Relaxed point defects in FeAsO4 (P3121)

Each is one defect in a periodic cell, named by the atoms that it adds and removes. Nearby atoms may have rearranged, and its site needn't be the most stable one. Unless it was free, the lattice is the bulk crystal's, which may come from another functional.

One O vacancy (As18Fe18O71), relaxed in r2SCAN+rVV10:
107
Lattice="0 -8.7382 0 -7.5675 4.3691 0 0 0 -23.0328" pbc="T T T"
Fe -3.663 -6.316 -23.028
Fe -6.194 -1.95 -23.017
Fe -1.137 -1.947 -23.03
O -1.912 -6.133 -22.445
O -4.441 -1.736 -22.441
O -6.953 2.61 -22.447
O -7.094 -2.641 -21.523
O -2.042 -2.634 -21.54
O -4.558 1.735 -21.533
As -1.14 -6.783 -21.088
As -3.655 -2.412 -21.106
As -6.173 1.947 -21.101
O -4.294 -3.909 -20.677
O -6.798 0.449 -20.657
O -1.774 0.466 -20.624
O -1.35 -5.731 -19.786
O -3.855 -1.396 -19.773
O -6.383 2.984 -19.786
Fe -5.377 -4.31 -19.2
Fe -0.31 -4.317 -19.173
Fe -2.854 0.04 -19.15
O -6.417 -2.903 -18.581
O -1.292 -2.86 -18.581
O -3.945 1.431 -18.563
O -4.306 -4.732 -17.721
O -6.828 -0.385 -17.687
O -1.802 -0.377 -17.656
As -3.724 -6.245 -17.267
As -6.194 -1.881 -17.253
As -1.134 -1.867 -17.222
O -2.086 -6.068 -16.899
O -4.58 -1.681 -16.829
O -7.108 2.777 -16.758
O -6.982 -2.55 -15.91
O -1.925 -2.604 -15.923
O -4.476 1.897 -15.883
Fe -1.212 -6.825 -15.441
Fe -3.69 -2.442 -15.355
Fe -6.202 2.169 -15.218
O -1.892 0.318 -14.783
O -6.885 0.482 -14.778
O -4.491 -3.942 -14.678
O -1.277 -5.673 -13.965
O -3.838 -1.328 -13.835
O -6.441 3.285 -13.753
As -0.27 -4.412 -13.497
As -2.849 -0.026 -13.433
As -5.473 -4.107 -13.26
O -3.832 1.264 -12.995
O -1.25 -3.189 -12.895
O -6.772 -0.58 -12.292
O -4.346 -4.702 -12.091
O -1.815 -0.366 -12.135
Fe -3.642 -6.292 -11.551
Fe -6.063 -2.102 -11.588
Fe -1.082 -1.955 -11.509
O -1.858 -6.16 -10.991
O -4.37 -1.833 -10.929
O -6.892 2.55 -10.933
O -7.05 -2.824 -10.201
O -1.965 -2.668 -10.008
O -4.482 1.698 -10.032
As -1.075 -6.889 -9.694
As -3.58 -2.49 -9.579
As -6.096 1.881 -9.602
O -6.719 0.37 -9.19
O -1.716 0.364 -9.227
O -4.197 -3.99 -9.136
O -1.183 -5.888 -8.34
O -3.807 -1.443 -8.275
O -6.319 2.895 -8.268
Fe -5.283 -4.424 -7.667
Fe -0.228 -4.425 -7.716
Fe -2.753 -0.02 -7.709
O -6.307 -2.984 -7.105
O -1.276 -3.016 -7.105
O -3.782 1.397 -7.096
O -4.224 -4.83 -6.178
O -6.746 -0.462 -6.216
O -1.683 -0.473 -6.24
As -3.594 -6.333 -5.753
As -6.116 -1.959 -5.774
As -1.073 -1.977 -5.788
O -7.027 2.603 -5.351
O -1.977 -6.12 -5.334
O -4.504 -1.742 -5.34
O -6.903 -2.633 -4.44
O -1.864 -2.627 -4.445
O -4.384 1.727 -4.425
Fe -1.08 -6.804 -3.834
Fe -3.61 -2.431 -3.841
Fe -6.138 1.934 -3.84
O -4.35 -4.024 -3.243
O -6.87 0.338 -3.24
O -1.824 0.34 -3.244
O -1.281 -5.658 -2.366
O -3.799 -1.288 -2.369
O -6.329 3.087 -2.375
As -5.347 -4.36 -1.921
As -0.3 -4.364 -1.918
As -2.82 0.007 -1.92
O -6.341 -3.072 -1.483
O -1.294 -3.073 -1.492
O -3.816 1.295 -1.489
O -4.375 -4.705 -0.584
O -6.902 -0.338 -0.576
O -1.849 -0.335 -0.581
